Relaxed point defects in Ca2Ge7O16 (P-4b2)

Each is one defect in a periodic cell, named by the atoms that it adds and removes. Nearby atoms may have rearranged, and its site needn't be the most stable one. Unless it was free, the lattice is the bulk crystal's, which may come from another functional.

As in place of one Ge atom (AsCa8Ge27O64, charge -1), loosely relaxed in r2SCAN:
100
Lattice="0 0 9.3027 11.3725 0 0 0 11.3725 0" pbc="T T T"
Ge 7.164 1.543 0.016
Ge 1.681 4.348 0.002
Ca 1.808 7.673 0.008
Ge 4.144 9.879 0.013
Ca 9.576 3.756 0.073
O 2.517 5.723 0.969
O 8.882 5.954 1.034
O 3.131 11.094 1.045
O 8.033 0.254 1.064
O 7.64 3.003 1.111
O 0.096 4.393 1.124
O 3.74 8.376 1.059
O 9.379 8.689 1.051
O 5.657 10.083 1.13
O 5.637 1.393 1.174
O 11.31 7.069 1.18
O 2.577 3.307 1.264
O 5.04 4.262 1.522
O 0.718 9.779 1.541
O 6.442 7.245 1.563
O 10.374 1.552 1.694
As 0.716 2.025 2.139
Ge 3.443 4.781 2.213
Ge 5.678 0.026 2.3
Ge 6.444 3.571 2.311
Ge 0.006 5.694 2.299
Ge 4.864 7.708 2.281
Ge 10.569 9.198 2.27
Ge 7.809 6.41 2.369
Ge 2.078 10.611 2.391
Ge 9.047 0.668 2.467
O 4.014 6.37 3.067
O 9.648 10.491 3.13
O 1.46 0.677 3.235
O 7.359 4.877 3.155
O 1.345 5.588 3.436
O 7.017 0.014 3.474
O 10.057 5.665 3.477
O 4.343 11.342 3.463
O 8.628 1.934 3.647
O 5.956 2.485 3.626
O 0.333 3.07 3.574
O 8.377 7.609 3.556
O 11.086 8.151 3.599
O 5.358 8.842 3.57
O 2.648 9.391 3.552
O 3.136 3.784 3.697
Ca 3.786 1.846 4.625
Ca 9.517 3.771 4.636
Ge 1.55 4.098 4.61
Ge 9.874 7.178 4.637
Ca 1.939 7.456 4.569
Ca 7.555 9.463 4.621
Ge 4.15 9.828 4.604
Ge 7.155 1.528 4.703
O 8.152 0.284 5.707
O 1.957 2.632 5.732
O 2.435 5.402 5.674
O 8.903 5.958 5.679
O 3.732 8.346 5.696
O 9.424 8.678 5.719
O 3.206 11.057 5.674
O 5.656 1.316 5.831
O 7.639 3.004 5.78
O 0.03 4.268 5.846
O 0.01 6.986 5.774
O 5.663 10.004 5.799
O 4.973 4.14 6.108
O 6.519 7.349 6.151
O 0.733 9.845 6.208
O 10.577 1.618 6.286
Ge 6.439 3.595 6.943
Ge 3.618 4.999 6.91
Ge 4.976 7.886 6.878
Ge 10.594 9.254 6.926
Ge 0.761 2.185 6.962
Ge 0.009 5.666 6.951
Ge 7.833 6.451 6.995
Ge 2.125 10.649 7.01
Ge 5.652 11.334 6.975
Ge 9.196 0.756 7.056
O 4.198 6.489 7.675
O 1.603 0.799 7.764
O 7.249 4.961 7.761
O 9.727 10.583 7.772
O 4.32 0.011 8.134
O 7.008 0.041 8.111
O 3.09 3.845 8.125
O 10.028 5.667 8.114
O 1.338 5.772 8.097
O 8.342 7.63 8.217
O 11.043 8.168 8.24
O 5.389 8.948 8.231
O 2.666 9.451 8.203
O 8.693 1.944 8.277
O 5.968 2.528 8.267
O 0.458 3.199 8.376
Ca 3.796 1.954 9.237
Ge 9.828 7.184 9.283
Ca 7.534 9.507 9.281

As in place of one Ge atom (AsCa8Ge27O64, atomic moments summing to 0.8 μB), loosely relaxed in r2SCAN:
100
Lattice="0 0 9.3027 11.3725 0 0 0 11.3725 0" pbc="T T T"
Ca 9.51 3.787 0.029
O 8.079 0.251 1.046
O 2.503 5.453 1.031
O 8.907 5.975 1.044
O 3.185 11.079 1.028
O 2.126 2.803 1.138
O 7.619 3.004 1.084
O 3.743 8.354 1.066
O 9.428 8.702 1.071
O 5.666 1.352 1.167
O 0.039 4.346 1.167
O 0 7.036 1.167
O 5.667 10.026 1.16
O 4.923 4.135 1.543
O 6.473 7.266 1.537
O 10.413 1.58 1.589
O 0.743 9.841 1.575
As 0.729 2.09 2.194
Ge 5.694 0 2.306
Ge 6.427 3.55 2.284
Ge 0.005 5.692 2.315
Ge 4.942 7.819 2.265
Ge 10.601 9.243 2.292
Ge 9.088 0.701 2.433
Ge 3.549 4.946 2.367
Ge 7.827 6.426 2.369
Ge 2.142 10.628 2.382
O 7.29 4.898 3.108
O 4.097 6.477 3.105
O 9.696 10.547 3.141
O 1.632 0.798 3.154
O 7.043 0.031 3.463
O 1.345 5.651 3.471
O 10.046 5.68 3.481
O 4.359 11.345 3.467
O 8.656 1.958 3.615
O 5.956 2.491 3.619
O 0.337 3.121 3.586
O 3.055 3.765 3.6
O 8.364 7.619 3.573
O 11.081 8.161 3.607
O 5.411 8.882 3.598
O 2.68 9.412 3.559
Ca 3.79 1.854 4.618
Ge 1.541 4.156 4.646
Ge 9.862 7.191 4.648
Ca 1.886 7.548 4.638
Ca 7.586 9.502 4.633
Ge 4.182 9.84 4.635
Ge 7.171 1.541 4.682
Ca 9.491 3.801 4.653
O 8.152 0.301 5.699
O 1.957 2.666 5.732
O 2.477 5.404 5.685
O 8.9 5.965 5.693
O 3.752 8.348 5.714
O 9.431 8.688 5.727
O 3.209 11.063 5.674
O 5.666 1.337 5.822
O 7.62 3.029 5.754
O 0.022 4.316 5.817
O 11.37 7.011 5.814
O 5.689 10.021 5.805
O 10.586 1.596 6.219
O 4.931 4.144 6.187
O 6.481 7.268 6.197
O 0.777 9.79 6.192
Ge 0.753 2.144 6.933
Ge 6.432 3.579 6.95
Ge 4.952 7.83 6.917
Ge 10.626 9.233 6.925
Ge 9.224 0.746 7.034
Ge 3.562 4.963 7.007
Ge 0.001 5.671 6.968
Ge 7.839 6.432 7.028
Ge 2.144 10.624 7.015
Ge 5.678 11.357 6.964
O 1.601 0.781 7.747
O 7.284 4.919 7.784
O 4.099 6.488 7.75
O 9.773 10.583 7.752
O 7.016 0.014 8.119
O 1.346 5.681 8.118
O 10.037 5.682 8.132
O 4.332 11.35 8.113
O 8.696 1.936 8.244
O 3.045 3.766 8.205
O 8.37 7.63 8.225
O 5.397 8.901 8.25
O 2.667 9.424 8.216
O 5.969 2.493 8.262
O 0.337 3.186 8.299
O 11.086 8.165 8.256
Ge 7.183 1.516 9.301
Ca 3.816 1.877 9.252
Ge 1.565 4.2 9.301
Ge 9.865 7.201 9.301
Ca 1.884 7.563 9.285
Ca 7.558 9.491 9.287
Ge 4.162 9.853 9.296

As in place of one Ge atom (AsCa16Ge55O128, charge +1), loosely relaxed in r2SCAN:
200
Lattice="0 11.3725 -9.3027 11.3725 0 -9.3027 -11.3725 0 -9.3027" pbc="T T T"
O -1.57 10.572 -24.782
O -0.282 8.163 -24.301
Ge 4.164 9.87 -23.242
O 3.732 8.365 -22.173
O -1.945 8.708 -22.188
O 3.199 11.097 -22.212
O 0.002 4.34 -22.078
O -0.012 7.038 -22.091
O -5.706 10.032 -22.076
O 5.673 10.032 -22.076
O 0.783 9.795 -21.714
Ge -0.746 9.241 -20.989
Ge -0.014 5.697 -20.945
Ge -3.546 6.44 -20.885
Ge 2.137 10.633 -20.877
Ge 5.696 11.366 -20.915
O -1.591 10.592 -20.153
O 4.073 6.467 -20.139
O -1.348 5.717 -19.786
O 1.32 5.681 -19.774
O 4.348 11.364 -19.77
O -3.024 7.643 -19.684
O -0.293 8.177 -19.65
O 2.668 9.435 -19.678
O 0.268 3.191 -19.627
O -5.987 8.897 -19.64
O 5.389 8.887 -19.641
Ca -1.943 3.864 -18.647
Ge 1.457 4.192 -18.615
Ge -1.523 7.223 -18.612
Ca 1.875 7.576 -18.611
Ca -3.819 9.5 -18.591
Ca 7.558 9.478 -18.609
Ge -7.21 9.862 -18.604
Ge 4.167 9.855 -18.6
O -2.486 5.995 -17.567
O -8.184 11.104 -17.563
O 3.211 11.083 -17.557
O 1.848 2.594 -17.481
O -3.731 3.011 -17.511
O 2.448 5.354 -17.549
O -7.655 8.379 -17.514
O 3.737 8.354 -17.526
O -1.944 8.71 -17.528
O 9.425 8.698 -17.539
O -0.03 4.325 -17.423
O -0.006 7.022 -17.445
O -5.714 10.04 -17.425
O 5.681 10.024 -17.429
O 4.889 4.076 -17.053
O -4.918 7.284 -17.054
O 6.462 7.268 -17.058
O -10.608 9.795 -17.074
O 0.785 9.783 -17.057
O -0.739 1.525 -17.005
As 0.721 2.078 -16.309
Ge -4.945 3.546 -16.325
Ge -0.025 5.693 -16.288
Ge -6.446 7.837 -16.324
Ge 4.939 7.829 -16.328
Ge -0.744 9.238 -16.328
Ge 10.621 9.208 -16.338
Ge -9.232 10.585 -16.253
Ge 5.692 11.366 -16.277
Ge -2.197 0.701 -16.169
Ge -7.834 4.944 -16.229
Ge 3.546 4.936 -16.226
Ge -3.558 6.44 -16.231
Ge 7.827 6.43 -16.236
Ge 2.139 10.63 -16.226
O 1.526 0.769 -15.519
O -4.098 4.905 -15.502
O 7.265 4.906 -15.503
O -7.286 6.475 -15.502
O 4.077 6.47 -15.507
O -1.587 10.589 -15.494
O 1.319 5.633 -15.128
O -1.355 5.684 -15.127
O 4.357 11.362 -15.118
O -2.654 1.952 -15.012
O -5.393 2.482 -14.987
O 5.984 2.484 -14.977
O 0.303 3.108 -15.028
O 3.004 3.717 -15.043
O -3.021 7.633 -15.03
O 8.357 7.635 -15.04
O -0.293 8.149 -15.006
O -5.995 8.907 -14.99
O 5.389 8.887 -14.986
O -8.723 9.444 -15.012
O 2.666 9.43 -15.026
Ge -1.524 7.204 -13.956
Ge 9.853 7.208 -13.961
Ca -9.491 7.556 -13.952
Ca 1.877 7.556 -13.968
Ge -4.18 1.523 -13.939
Ca 3.86 1.909 -13.902
Ca -1.937 3.84 -13.937
Ge 1.545 4.171 -13.941
Ca -3.813 9.494 -13.948
Ca 7.548 9.481 -13.938
Ge 4.16 9.855 -13.948
O -3.211 0.294 -12.915
O -9.432 2.672 -12.867
O 1.93 2.655 -12.901
O -3.765 3.02 -12.863
O 7.644 3.015 -12.869
O -8.907 5.39 -12.898
O 2.503 5.391 -12.92
O -2.493 5.977 -12.917
O 8.89 5.984 -12.918
O 3.732 8.355 -12.872
O -1.941 8.7 -12.879
O 3.201 11.084 -12.907
O -5.683 1.344 -12.774
O 5.719 1.342 -12.759
O 0.009 4.329 -12.829
O -0.01 7.011 -12.796
O -0.789 1.585 -12.414
O -6.503 4.082 -12.373
O 4.905 4.086 -12.402
O -4.921 7.266 -12.403
O 6.464 7.277 -12.408
O 0.781 9.783 -12.408
Ge 0.738 2.131 -11.68
Ge -4.963 3.547 -11.658
Ge 6.442 3.543 -11.674
Ge -6.447 7.82 -11.671
Ge 4.938 7.832 -11.676
Ge -0.745 9.231 -11.677
Ge -5.694 0.001 -11.619
Ge -2.146 0.745 -11.576
Ge 9.237 0.74 -11.569
Ge -7.856 4.933 -11.553
Ge 3.556 4.941 -11.567
Ge -0.005 5.667 -11.646
Ge -3.56 6.426 -11.578
Ge 2.13 10.631 -11.576
O -9.798 0.784 -10.84
O 1.588 0.789 -10.845
O -4.112 4.903 -10.842
O 7.286 4.905 -10.848
O 4.1 6.471 -10.843
O -1.581 10.586 -10.841
O -7.037 0.001 -10.464
O -4.35 0.011 -10.469
O 7.04 0.01 -10.46
O -1.346 5.683 -10.491
O 1.343 5.661 -10.498
O -2.678 1.945 -10.379
O 8.719 1.939 -10.361
O 0.285 3.211 -10.359
O 3.016 3.732 -10.385
O -3.017 7.624 -10.386
O -0.29 8.157 -10.35
O 2.661 9.439 -10.368
O -5.409 2.479 -10.325
O 5.991 2.489 -10.329
O -8.401 3.731 -10.341
Ge -4.171 1.515 -9.294
Ge 7.214 1.52 -9.296
Ca -7.557 1.886 -9.29
Ca 3.815 1.878 -9.291
Ca -1.88 3.805 -9.3
Ge 1.515 4.163 -9.309
Ge -1.517 7.194 -9.315
Ca 1.88 7.549 -9.326
O -3.209 0.29 -8.256
O 8.205 0.29 -8.268
O 2.48 5.392 -8.272
O -2.482 5.974 -8.27
O 1.941 2.668 -8.231
O -3.744 3.016 -8.222
O -5.682 1.348 -8.117
O 5.712 1.339 -8.124
O 0.01 4.344 -8.135
O -0.01 7.032 -8.135
O -0.784 1.586 -7.758
O 4.9 4.098 -7.75
Ge -5.699 0.006 -6.962
Ge 0.743 2.139 -7.028
Ge -4.942 3.54 -7.022
Ge 0.001 5.687 -6.98
Ge -2.137 0.743 -6.925
O 1.589 0.786 -6.195
O -7.053 0.011 -5.816
O -4.353 0.01 -5.814
O 7.063 0.017 -5.839
O -1.346 5.701 -5.83
O 1.342 5.673 -5.823
O -2.667 1.941 -5.724
O 0.289 3.205 -5.691
O 3.015 3.745 -5.723
Ca -1.879 3.812 -4.66
Ge -4.155 1.514 -4.642
Ca 3.799 1.877 -4.649
Ge 1.512 4.166 -4.649
O -3.198 0.284 -3.603
O -0.787 1.587 -3.103
Ge 0.737 2.137 -2.374

As in place of one Ge atom (AsCa8Ge27O64, charge +1), relaxed in HSE06:
100
Lattice="0 0 9.3027 11.3725 0 0 0 11.3725 0" pbc="T T T"
Ge 7.226 1.517 0.004
Ca 3.841 1.887 0.026
Ca 7.558 9.487 -0.001
O 8.229 0.303 1.018
O 2.454 5.34 1.043
O 8.892 6.01 1.024
O 1.838 2.593 1.115
O 7.644 3.009 1.09
O 0.006 7.015 1.133
O 3.723 8.389 1.089
O 9.443 8.71 1.055
O 3.213 11.096 1.057
O 5.728 1.338 1.188
O 11.355 4.331 1.174
O 5.676 10.036 1.178
O 0.773 9.792 1.542
O 10.636 1.523 1.628
O 4.892 4.068 1.568
O 6.456 7.286 1.559
As 0.725 2.075 2.294
Ge 6.438 3.539 2.274
Ge 11.357 5.701 2.305
Ge 4.93 7.844 2.272
Ge 10.623 9.224 2.264
Ge 2.145 10.585 2.347
Ge 5.696 11.369 2.338
Ge 9.161 0.698 2.444
Ge 3.543 4.933 2.371
Ge 7.824 6.445 2.359
O 1.543 0.772 3.065
O 7.27 4.915 3.07
O 4.065 6.478 3.065
O 9.801 10.57 3.118
O 7.088 0.028 3.445
O 4.372 0.014 3.504
O 1.32 5.631 3.471
O 10.027 5.694 3.464
O 8.726 1.958 3.597
O 6.008 2.49 3.625
O 0.327 3.108 3.572
O 3.009 3.728 3.564
O 8.361 7.635 3.56
O 11.087 8.138 3.568
O 5.371 8.904 3.61
O 2.657 9.462 3.599
Ge 9.858 7.211 4.633
Ca 1.9 7.542 4.623
Ge 7.218 1.534 4.675
Ca 3.869 1.916 4.708
Ca 9.45 3.853 4.656
Ge 1.546 4.173 4.662
Ca 7.556 9.485 4.663
Ge 4.17 9.872 4.669
O 8.181 0.308 5.691
O 1.937 2.667 5.715
O 7.625 3.035 5.741
O 2.503 5.376 5.696
O 8.89 6.002 5.685
O 3.739 8.367 5.732
O 9.45 8.71 5.7
O 3.216 11.091 5.708
O 5.727 1.342 5.846
O 0.014 4.34 5.778
O 0.003 7.018 5.786
O 5.68 10.043 5.828
O 10.595 1.588 6.204
O 6.45 7.269 6.214
O 0.786 9.798 6.2
O 4.88 4.067 6.262
Ge 0.747 2.132 6.922
Ge 6.435 3.548 6.95
Ge 11.365 5.688 6.937
Ge 4.924 7.824 6.933
Ge 10.629 9.247 6.909
Ge 9.239 0.753 7.03
Ge 7.823 6.444 7.017
Ge 2.136 10.632 7.024
Ge 5.703 11.37 6.993
Ge 3.526 4.929 7.064
O 1.592 0.789 7.745
O 7.285 4.913 7.744
O 9.792 10.596 7.734
O 4.07 6.471 7.757
O 7.047 0.011 8.138
O 1.332 5.663 8.099
O 10.042 5.709 8.104
O 4.371 0.006 8.153
O 8.712 1.952 8.225
O 8.362 7.639 8.207
O 11.079 8.171 8.23
O 2.672 9.456 8.236
O 6 2.489 8.286
O 0.28 3.197 8.252
O 2.977 3.724 8.259
O 5.377 8.888 8.263
Ca 9.439 3.866 9.259
Ge 1.46 4.185 9.281
Ge 9.863 7.219 9.274
Ca 1.893 7.556 9.258
Ge 4.173 9.869 9.301

As in place of one Ge atom (AsCa8Ge27O64, charge -1), relaxed in HSE06:
100
Lattice="0 0 9.3027 11.3725 0 0 0 11.3725 0" pbc="T T T"
Ge 7.171 1.543 0.017
Ca 1.808 7.656 0.008
Ge 4.142 9.877 0.016
Ca 9.586 3.755 0.07
O 2.511 5.716 0.971
O 8.876 5.967 1.033
O 8.042 0.266 1.071
O 7.647 2.999 1.11
O 0.099 4.389 1.129
O 3.746 8.373 1.06
O 9.381 8.687 1.052
O 5.653 10.089 1.136
O 3.128 11.079 1.055
O 5.648 1.39 1.172
O 2.601 3.323 1.232
O 11.306 7.057 1.176
O 5.06 4.264 1.536
O 0.706 9.772 1.545
O 6.439 7.247 1.588
O 10.395 1.539 1.728
As 0.705 2.028 2.169
Ge 3.45 4.766 2.198
Ge 5.675 0.03 2.302
Ge 6.459 3.569 2.31
Ge 0.002 5.69 2.296
Ge 4.855 7.705 2.287
Ge 10.561 9.198 2.27
Ge 7.813 6.416 2.371
Ge 2.067 10.598 2.387
Ge 9.045 0.667 2.473
O 7.369 4.879 3.14
O 4.013 6.358 3.052
O 9.64 10.49 3.123
O 1.419 0.651 3.214
O 1.33 5.588 3.441
O 7.013 0.019 3.476
O 10.056 5.67 3.474
O 4.342 11.346 3.464
O 5.973 2.486 3.622
O 0.322 3.071 3.585
O 8.375 7.608 3.559
O 11.07 8.151 3.595
O 5.343 8.846 3.567
O 2.642 9.392 3.552
O 8.631 1.927 3.654
O 3.114 3.777 3.683
Ca 3.793 1.851 4.627
Ca 9.512 3.781 4.639
Ge 1.546 4.1 4.609
Ge 9.87 7.181 4.637
Ca 1.936 7.449 4.572
Ca 7.549 9.463 4.623
Ge 4.143 9.829 4.603
Ge 7.161 1.532 4.706
O 8.153 0.299 5.718
O 1.956 2.639 5.729
O 2.44 5.394 5.666
O 8.895 5.976 5.681
O 3.732 8.353 5.693
O 9.428 8.682 5.718
O 3.2 11.049 5.674
O 5.665 1.315 5.831
O 7.635 3.01 5.775
O 0.026 4.277 5.845
O 0 6.984 5.779
O 5.658 10.013 5.801
O 4.979 4.147 6.111
O 6.515 7.363 6.161
O 0.735 9.838 6.224
O 10.584 1.624 6.312
Ge 6.442 3.597 6.937
Ge 3.62 5 6.9
Ge 4.97 7.897 6.875
Ge 10.594 9.25 6.925
Ge 0.774 2.181 6.963
Ge 0.006 5.665 6.953
Ge 7.826 6.463 6.992
Ge 2.13 10.641 7.012
Ge 5.656 11.338 6.978
Ge 9.205 0.756 7.059
O 4.199 6.493 7.647
O 1.617 0.797 7.748
O 7.243 4.97 7.739
O 9.729 10.58 7.757
O 4.324 0.005 8.133
O 7 0.038 8.121
O 3.1 3.861 8.116
O 10.033 5.668 8.117
O 1.336 5.761 8.09
O 8.343 7.628 8.216
O 11.033 8.167 8.238
O 5.379 8.945 8.232
O 2.664 9.451 8.209
O 8.698 1.935 8.281
O 5.987 2.526 8.258
O 0.482 3.192 8.373
Ca 3.808 1.964 9.232
Ge 1.692 4.346 9.3
Ge 9.827 7.185 9.282
Ca 7.525 9.507 9.291

As in place of one Ge atom (AsCa8Ge27O64, atomic moments summing to 0.8 μB), loosely relaxed in HSE06:
100
Lattice="0 0 9.3027 11.3725 0 0 0 11.3725 0" pbc="T T T"
Ca 9.501 3.786 0.038
Ge 4.165 9.844 0.001
O 8.094 0.283 1.04
O 2.496 5.407 1.027
O 8.918 6.006 1.044
O 3.21 11.063 1.05
O 7.591 3.009 1.071
O 0.018 4.413 1.125
O 3.744 8.351 1.075
O 9.454 8.732 1.068
O 5.663 1.329 1.167
O 1.975 2.738 1.153
O 0.016 7.072 1.168
O 5.675 10.011 1.171
O 10.337 1.827 1.55
O 4.909 4.117 1.554
O 6.472 7.262 1.553
O 0.787 9.881 1.616
As 0.74 1.976 2.22
Ge 6.419 3.547 2.283
Ge 0.01 5.718 2.303
Ge 4.945 7.82 2.269
Ge 10.63 9.28 2.279
Ge 5.7 11.358 2.312
Ge 9.127 0.786 2.378
Ge 3.543 4.941 2.368
Ge 7.837 6.436 2.369
Ge 2.204 10.621 2.429
O 7.299 4.898 3.079
O 4.093 6.47 3.083
O 9.786 10.657 3.068
O 1.786 0.799 3.23
O 7.036 0.018 3.471
O 0.383 3.106 3.514
O 1.345 5.641 3.461
O 10.056 5.702 3.47
O 4.374 11.309 3.48
O 8.641 1.961 3.615
O 5.959 2.484 3.611
O 3.064 3.761 3.598
O 8.365 7.627 3.572
O 11.069 8.194 3.601
O 5.413 8.859 3.614
O 2.706 9.379 3.583
Ca 3.784 1.831 4.613
Ca 9.459 3.825 4.625
Ge 1.542 4.137 4.626
Ge 9.865 7.209 4.642
Ca 1.895 7.524 4.646
Ca 7.574 9.5 4.649
Ge 7.168 1.531 4.676
Ge 4.195 9.811 4.661
O 8.145 0.307 5.704
O 1.943 2.654 5.718
O 7.597 3.03 5.742
O 2.467 5.368 5.691
O 8.897 5.986 5.686
O 3.763 8.321 5.731
O 9.442 8.702 5.721
O 3.224 11.033 5.695
O 5.664 1.32 5.815
O 0.008 4.306 5.782
O 11.367 6.996 5.799
O 5.691 10.009 5.829
O 10.583 1.584 6.224
O 4.905 4.124 6.226
O 6.482 7.257 6.234
O 0.779 9.795 6.212
Ge 0.747 2.136 6.92
Ge 6.423 3.572 6.949
Ge 11.363 5.652 6.945
Ge 4.951 7.805 6.939
Ge 10.623 9.247 6.925
Ge 9.213 0.754 7.032
Ge 3.529 4.936 7.03
Ge 7.855 6.429 7.039
Ge 2.149 10.617 7.026
Ge 5.671 11.357 6.97
O 1.604 0.781 7.73
O 9.767 10.594 7.739
O 7.282 4.915 7.765
O 4.077 6.464 7.75
O 7.004 0.01 8.125
O 1.334 5.663 8.098
O 10.037 5.693 8.118
O 4.337 11.347 8.129
O 8.674 1.942 8.228
O 3.01 3.742 8.234
O 8.379 7.635 8.227
O 11.084 8.177 8.245
O 2.667 9.426 8.23
O 5.959 2.485 8.255
O 0.319 3.185 8.27
O 5.384 8.879 8.264
Ge 7.17 1.519 9.294
Ca 3.789 1.863 9.292
Ge 1.516 4.191 9.3
Ge 9.877 7.221 9.298
Ca 1.904 7.538 9.262
Ca 7.564 9.496 9.293
